Relaxed structures: Im-3 IrAs3(100) on Fm-3m MgO(100)

1 cell of IrAs3(100) on 8 of MgO(100), with [010] along [001]; the film is strained by −1.5% and −1.5% in the plane and +0.9% along its normal. The learned potential PET-MAD placed the film on the substrate, for up to three pairs of terminations. DFT then relaxed up to 6 Å on each side of the interface, with the rest of the substrate held and the rest of the film rigid, and the same atoms of each slab alone.

The interface (72 As, 24 Ir, 72 Mg and 72 O atoms), relaxed in r2SCAN+rVV10:
240
Lattice="5.9181 5.9181 0 -5.9181 5.9181 0 0 0 57.6" pbc="T T F"
O 1.477 1.479 6.54
O -1.482 4.438 6.54
O 1.477 4.438 6.54
O 4.436 4.438 6.54
O -1.482 7.397 6.54
O 1.477 7.398 6.54
O 4.436 7.397 6.54
O 1.477 10.357 6.54
Mg -0.003 2.959 6.557
Mg 2.956 2.959 6.557
Mg -2.962 5.918 6.557
Mg -0.003 5.918 6.557
Mg 2.956 5.918 6.557
Mg 5.915 5.918 6.557
Mg -0.003 8.877 6.557
Mg 2.956 8.877 6.557
Mg 1.477 1.479 8.645
Mg -1.482 4.439 8.645
Mg 1.477 4.439 8.645
Mg 4.436 4.439 8.645
Mg -1.482 7.397 8.645
Mg 1.477 7.397 8.645
Mg 4.436 7.397 8.645
Mg 1.477 10.357 8.645
O -0.003 2.958 8.664
O 2.956 2.959 8.664
O -2.962 5.918 8.664
O -0.003 5.918 8.664
O 2.956 5.918 8.664
O 5.915 5.918 8.664
O -0.003 8.877 8.664
O 2.956 8.877 8.664
Mg -0.002 2.959 10.739
Mg 2.957 2.959 10.739
Mg -2.961 5.918 10.739
Mg -0.002 5.918 10.739
Mg 2.957 5.918 10.739
Mg 5.916 5.918 10.739
Mg -0.002 8.877 10.739
Mg 2.957 8.877 10.739
O 1.478 1.479 10.757
O -1.481 4.438 10.757
O 1.478 4.438 10.757
O 4.437 4.438 10.757
O -1.481 7.397 10.757
O 1.478 7.397 10.757
O 4.437 7.397 10.757
O 1.478 10.356 10.757
O 0 0 12.839
Mg -1.48 1.48 12.839
Mg 1.48 1.48 12.839
O -2.959 2.959 12.839
O 0 2.959 12.839
O 2.959 2.959 12.839
Mg -4.439 4.439 12.839
Mg -1.48 4.439 12.839
Mg 1.479 4.439 12.839
Mg 4.439 4.439 12.839
O -2.959 5.918 12.839
O 0 5.918 12.839
O 2.959 5.918 12.839
Mg -1.48 7.398 12.839
Mg 1.479 7.398 12.839
O 0 8.877 12.839
Mg 0 0 14.932
O -1.48 1.48 14.932
O 1.48 1.48 14.932
Mg -2.959 2.959 14.932
Mg 0 2.959 14.932
Mg 2.959 2.959 14.932
O -4.439 4.439 14.932
O -1.48 4.439 14.932
O 1.479 4.439 14.932
O 4.439 4.439 14.932
Mg -2.959 5.918 14.932
Mg 0 5.918 14.932
Mg 2.959 5.918 14.932
O -1.48 7.398 14.932
O 1.479 7.398 14.932
Mg 0 8.877 14.932
O 0 0 17.024
Mg -1.48 1.48 17.024
Mg 1.48 1.48 17.024
O -2.959 2.959 17.024
O 0 2.959 17.024
O 2.959 2.959 17.024
Mg -4.439 4.439 17.024
Mg -1.48 4.439 17.024
Mg 1.479 4.439 17.024
Mg 4.439 4.439 17.024
O -2.959 5.918 17.024
O 0 5.918 17.024
O 2.959 5.918 17.024
Mg -1.48 7.398 17.024
Mg 1.479 7.398 17.024
O 0 8.877 17.024
O 1.478 1.478 19.123
Mg -0.003 2.958 19.123
Mg 2.959 2.959 19.122
O -1.481 4.437 19.124
O 1.478 4.438 19.123
O 4.438 4.438 19.125
Mg -2.961 5.916 19.123
Mg -0.001 5.917 19.123
Mg 2.958 5.918 19.125
Mg 5.916 5.916 19.123
O -1.48 7.396 19.123
O 1.478 7.396 19.125
O 4.437 7.396 19.125
Mg 0 8.876 19.125
Mg 2.957 8.875 19.125
O 1.478 10.355 19.125
Mg 1.475 1.475 21.22
O -0.003 2.956 21.221
O 2.958 2.957 21.215
Mg -1.483 4.436 21.227
Mg 1.476 4.44 21.223
Mg 4.44 4.44 21.229
O -2.962 5.915 21.221
O -0.002 5.916 21.225
O 2.956 5.916 21.226
O 5.916 5.916 21.224
Mg -1.478 7.394 21.223
Mg 1.476 7.394 21.234
Mg 4.434 7.393 21.231
O -0.002 8.874 21.226
O 2.955 8.873 21.226
Mg 1.475 10.352 21.231
O 1.476 1.476 23.334
Mg -0.02 2.958 23.312
Mg 2.97 2.969 23.278
O -1.484 4.434 23.344
O 1.481 4.438 23.327
O 4.436 4.436 23.35
Mg -2.959 5.898 23.313
Mg -0.004 5.914 23.33
Mg 2.962 5.916 23.338
Mg 5.911 5.911 23.324
O -1.48 7.399 23.327
O 4.435 7.394 23.341
Mg -0.002 8.88 23.337
Mg 2.955 8.873 23.322
O 1.476 10.353 23.341
O 1.474 7.392 23.361
As 1.228 3 26.037
As -2.94 7.166 26.037
As 2.947 7.095 26.665
As 1.155 8.887 26.664
As -0.113 5.826 27.036
As -1.699 4.24 27.098
Ir -0.882 2.09 27.608
Ir 2.026 4.993 27.591
Ir -3.849 5.057 27.608
Ir -0.946 7.965 27.591
As 4.147 4.168 28.347
As 5.863 5.884 28.357
As 1.169 2.947 28.612
As -2.993 7.108 28.612
As -2.09 2.103 29.71
As -3.837 3.85 29.711
As 2.019 6.212 29.707
As 0.273 7.957 29.707
As 1.155 2.969 31.044
As 4.151 4.171 30.966
As 5.865 5.885 30.969
As -2.97 7.095 31.044
Ir -0.909 2.072 31.868
Ir -3.865 5.032 31.868
Ir 2.052 5.03 31.87
Ir -0.909 7.99 31.871
As -1.765 4.168 32.724
As -0.051 5.895 32.722
As 2.953 7.088 32.779
As 1.149 8.893 32.777
As 0.274 2.019 34.011
As 2.081 3.843 34.011
As -3.9 6.223 34.011
As -2.096 8.046 34.011
As 2.952 7.09 35.242
As 1.147 8.895 35.241
As -1.764 4.169 35.299
As -0.048 5.895 35.3
Ir -0.909 2.072 36.154
Ir -3.866 5.03 36.153
Ir 2.053 5.032 36.151
Ir -0.909 7.99 36.151
As 4.153 4.168 37.008
As 5.868 5.895 37.006
As 1.149 2.975 37.061
As -2.965 7.088 37.062
As -2.096 2.128 38.295
As -3.837 3.843 38.295
As 2.018 6.223 38.295
As 0.274 7.937 38.295
As 1.147 2.977 39.525
As -2.966 7.09 39.525
As 4.155 4.169 39.583
As 5.87 5.895 39.583
Ir -0.909 2.072 40.435
Ir -3.865 5.032 40.435
Ir 2.052 5.03 40.437
Ir -0.909 7.99 40.438
As -1.765 4.168 41.291
As -0.051 5.895 41.29
As 2.953 7.088 41.346
As 1.149 8.893 41.344
As 0.274 2.019 42.579
As 2.081 3.843 42.578
As -3.9 6.223 42.578
As -2.096 8.046 42.579
As 2.952 7.09 43.809
As 1.147 8.895 43.808
As -1.764 4.169 43.867
As -0.048 5.895 43.867
Ir -0.909 2.072 44.722
Ir -3.866 5.03 44.721
Ir 2.053 5.032 44.719
Ir -0.909 7.99 44.719
As 1.154 2.967 45.641
As 4.153 4.168 45.575
As 5.868 5.895 45.574
As -2.972 7.09 45.643
As -2.101 2.111 46.838
As -3.832 3.84 46.838
As 2.031 6.226 46.836
As 0.288 7.968 46.837
As 1.183 2.962 48.115
As 4.166 4.185 48.14
As 5.878 5.899 48.145
As -2.977 7.12 48.114
Ir 2.054 5.09 48.888
Ir -0.849 7.991 48.886
Ir -0.914 2.074 48.98
Ir -3.867 5.027 48.982
As -1.698 4.244 49.434
As -0.094 5.846 49.549
As 2.889 7.148 49.8
As 1.204 8.83 49.807
As 0.39 2.011 51.114
As -3.958 6.326 51.113

The strained slab of Im-3 IrAs3(100) alone (72 As and 24 Ir atoms), relaxed in r2SCAN+rVV10:
96
Lattice="5.9181 5.9181 0 -5.9181 5.9181 0 0 0 38.4" pbc="T T F"
As 1.159 2.895 6.658
As -3.039 7.092 6.658
As 2.89 7.082 7.355
As 1.147 8.823 7.355
As -1.729 4.204 7.726
As -0.153 5.783 7.73
Ir -0.903 2.058 8.239
Ir -3.875 5.03 8.24
Ir 1.994 4.958 8.241
Ir -0.978 7.929 8.241
As 4.12 4.137 8.989
As 5.834 5.85 8.988
As 1.141 2.913 9.249
As -3.022 7.075 9.249
As 3.797 7.983 10.349
As 1.989 6.174 10.352
As 0.239 7.922 10.351
As 2.049 9.732 10.35
As 4.121 4.137 11.607
As 5.835 5.851 11.605
As 1.125 2.928 11.686
As -3.007 7.061 11.686
Ir -0.942 2.035 12.51
Ir -3.899 4.995 12.51
Ir 2.019 4.993 12.512
Ir -0.942 7.952 12.513
As -1.798 4.131 13.366
As -0.084 5.857 13.365
As 2.92 7.05 13.421
As 1.116 8.855 13.419
As 0.241 1.981 14.654
As 2.048 3.805 14.654
As -3.933 6.185 14.653
As -2.129 8.008 14.654
As -1.797 4.131 15.941
As -0.081 5.858 15.942
As 2.919 7.052 15.884
As 1.114 8.857 15.883
Ir -0.942 2.034 16.797
Ir -3.899 4.993 16.796
Ir 2.019 4.995 16.794
Ir -0.942 7.953 16.794
As 4.12 4.131 17.65
As 5.834 5.857 17.648
As 1.116 2.937 17.703
As -2.998 7.05 17.705
As 1.985 6.185 18.937
As 0.241 7.899 18.938
As 3.789 8.008 18.937
As 2.048 9.723 18.937
As 1.114 2.939 20.167
As 4.121 4.131 20.225
As 5.837 5.858 20.226
As -3 7.052 20.168
Ir -0.942 2.035 21.078
Ir -3.899 4.995 21.077
Ir 2.019 4.993 21.079
Ir -0.942 7.952 21.08
As -1.798 4.131 21.934
As -0.084 5.857 21.932
As 2.92 7.05 21.989
As 1.116 8.855 21.987
As 0.241 1.981 23.221
As 2.048 3.805 23.221
As -3.933 6.185 23.221
As -2.129 8.008 23.221
As -1.797 4.131 24.509
As -0.081 5.858 24.51
As 2.919 7.052 24.451
As 1.114 8.857 24.451
Ir -0.942 2.034 25.364
Ir -3.899 4.993 25.363
Ir 2.019 4.995 25.361
Ir -0.942 7.953 25.361
As 4.12 4.131 26.217
As 5.834 5.857 26.216
As 1.121 2.93 26.284
As -3.005 7.052 26.285
As 1.998 6.189 27.478
As 0.255 7.931 27.479
As 3.784 7.992 27.48
As 2.053 9.721 27.48
As 1.15 2.925 28.757
As 4.132 4.147 28.782
As 5.845 5.862 28.787
As -3.01 7.082 28.756
Ir 2.021 5.053 29.53
Ir -0.882 7.954 29.528
Ir -0.947 2.037 29.622
Ir -3.9 4.989 29.624
As -1.731 4.207 30.076
As -0.127 5.809 30.192
As 2.856 7.11 30.442
As 1.171 8.793 30.45
As 0.357 1.974 31.757
As -3.991 6.288 31.755
